Relaxed structures from a DFT study of gaseous CrH2; name: chromium dihydride

They can include metastable forms and fragments. An ion may have rearranged or come apart. Learned potentials proposed many of the starting structures.

The neutral form of CrH2 (1 Cr and 2 H atoms, quintet), relaxed in ωB97X-D3(BJ):
3
pbc="F F F"
Cr -0.384 0.35 -0.31
H -0.573 -1.281 -0.145
H 0.957 0.93 0.456

The cation of CrH2 (1 Cr and 2 H atoms, charge +1, sextet), relaxed in ωB97X-D3(BJ):
3
pbc="F F F"
Cr -0.874 0.78 -0.675
H 0.228 -0.698 0.251
H 0.646 -0.082 0.424

The anion of CrH2 (1 Cr and 2 H atoms, charge -1, sextet), relaxed in ωB97X-D3(BJ):
3
pbc="F F F"
Cr 0.002 -0.001 -0.001
H -1.014 -1.453 -0.414
H 1.012 1.454 0.415
